Relaxed structures from a DFT study of the gas-phase silylation In(CH3)3 + SiH2Cl2 → In(SiHCl2)(CH3)2 + CH4

They can include metastable forms and fragments. Learned potentials proposed many of the starting structures.

A free molecule (2 C, 2 Cl, 7 H, 1 In and 1 Si atoms, singlet), relaxed in ωB97X-D3(BJ):
13
pbc="F F F"
In -0.157 0.027 0.232
C -1.134 -1.84 -0.148
H -1.733 -1.763 -1.07
H -1.792 -2.144 0.679
H -0.381 -2.627 -0.313
C -0.415 1.203 2.005
H 0.542 1.274 2.548
H -0.719 2.229 1.744
H -1.168 0.77 2.678
Cl 0.462 0.586 -3.45
Si 1.429 0.759 -1.629
H 2.056 2.103 -1.648
Cl 3.012 -0.577 -1.63
